Relaxed surfaces of Mo3Te4Li2 (R3)

Miller indices refer to the conventional cell with roughly a = 10.6 Å, c = 11.7 Å. A slab's termination, or an adsorbate's site, needn't be the most stable one. Unless it was free, the lattice is the bulk crystal's, which may come from another functional.

A (10-11) slab (16 Li, 24 Mo and 32 Te atoms), relaxed in r2SCAN+rVV10 with the first 30 atoms held:
72
Lattice="7.4512 0 0 1.1547 14.8576 0 0 0 29.3851" pbc="T T F"
Mo 6.985 6.27 11.553
Mo 7.562 13.699 11.553
Te 2.37 2.146 11.957
Te 2.947 9.575 11.957
Te 6.022 3.536 12.473
Te 6.599 10.964 12.473
Mo 7.395 1.051 12.745
Mo 7.972 8.48 12.745
Te 1.843 6.061 13.082
Te 2.421 13.49 13.082
Te 5.705 7.251 13.813
Te 6.283 14.68 13.813
Li 2.816 0.76 14.592
Li 7.052 4.672 14.584
Li 3.393 8.189 14.592
Li 7.63 12.101 14.584
Li 3.213 4.58 14.693
Li 3.791 12.009 14.693
Te 0.703 1.958 15.547
Te 1.28 9.387 15.547
Te 4.572 3.112 16.29
Te 5.149 10.541 16.29
Mo 5.882 0.714 16.608
Mo 6.459 8.143 16.608
Te 7.808 5.648 16.888
Te 8.386 13.077 16.888
Te 4.037 7.034 17.377
Te 4.614 14.463 17.377
Mo 6.861 2.92 17.803
Mo 7.439 10.349 17.803
Te 1.793 8.498 8.137
Te 1.3 1.21 8.211
Li 3.198 10.753 8.318
Te 5.198 2.497 8.801
Te 5.741 9.941 8.84
Mo 6.467 0.147 9.252
Te 0.73 5.055 9.301
Mo 6.967 7.543 9.275
Te 1.376 12.494 9.334
Te 5.222 13.875 9.918
Li 3.174 3.955 10.017
Te 4.607 6.379 10.031
Mo 7.458 2.303 10.383
Mo 8.018 9.705 10.372
Mo 1.796 7.343 10.64
Mo 2.402 14.798 10.649
Li 4.042 11.908 11.223
Mo 5.164 1.201 11.284
Mo 5.72 8.616 11.306
Li 2.796 4.636 17.705
Mo 0.671 0.576 18.041
Mo 1.247 8.014 18.043
Mo 4.6 1.787 18.728
Mo 5.181 9.235 18.727
Mo 6.444 6.919 18.985
Li 3.71 12.583 18.988
Mo 7.001 14.332 18.973
Te 1.801 2.839 19.344
Te 2.38 10.271 19.261
Te 5.538 4.125 20.008
Li 3.806 6.252 19.996
Te 6.12 11.578 19.991
Mo 6.853 1.636 20.07
Mo 7.437 9.101 20.079
Te 1.28 6.677 20.633
Te 1.896 14.059 20.559
Te 4.678 0.553 21.357
Li 2.17 1.284 21.45
Te 5.255 8.057 21.428
Li 2.701 8.857 21.492
Li 7.191 13.132 21.839
Li 6.573 5.7 21.869

A (01-12) slab (12 Li, 18 Mo and 24 Te atoms), relaxed in r2SCAN+rVV10 with the first 26 atoms held:
54
Lattice="7.4512 0 0 0 10.9382 0 0 0 30.3327" pbc="T T F"
Mo 5.83 10.058 11.721
Te 3.994 5.469 12.318
Te 0.125 4.117 12.551
Te 4.55 1.371 12.72
Li 2.238 2.589 12.659
Li 2.247 8.355 12.653
Te 0.689 0 12.988
Mo 6.284 6.353 13.561
Mo 5.305 3.919 14.174
Te 4.867 8.667 14.248
Te 1.215 7.295 14.809
Mo 4.008 6.136 14.987
Li 5.898 10.932 15.033
Li 2.059 0 15.176
Mo 0.081 4.797 15.321
Te 2.882 3.623 15.491
Te 6.654 2.272 16.069
Mo 6.24 7.022 16.13
Mo 5.253 4.589 16.748
Te 3.417 0 17.345
Te 6.999 9.586 17.579
Li 1.669 2.886 17.681
Te 3.973 6.84 17.748
Li 1.661 8.058 17.686
Te 0.111 5.469 18.015
Mo 5.706 0.883 18.589
Te 4.641 10.891 7.257
Te 0.729 9.468 7.668
Mo 6.9 0.761 8.549
Te 5.686 3.162 9.052
Mo 5.904 9.435 9.171
Te 1.813 1.8 9.58
Mo 4.625 0.684 9.925
Li 3.294 3.988 9.936
Mo 0.708 10.24 10.321
Te 3.505 9.089 10.43
Li 6.183 5.335 10.469
Te 7.209 7.699 11.001
Mo 6.865 1.559 11.095
Mo 4.707 9.372 19.206
Te 4.315 3.249 19.387
Li 2.42 5.376 19.466
Li 5.565 5.601 19.728
Te 0.601 1.804 19.823
Mo 3.398 0.659 20.02
Mo 6.918 10.225 20.373
Te 2.274 9.031 20.607
Mo 5.629 1.461 21.139
Te 5.921 7.714 21.245
Mo 4.632 10.093 21.732
Li 0.933 1.992 22.453
Li 0.646 8.572 22.673
Te 3.449 1.406 22.777
Te 6.845 10.889 23.175
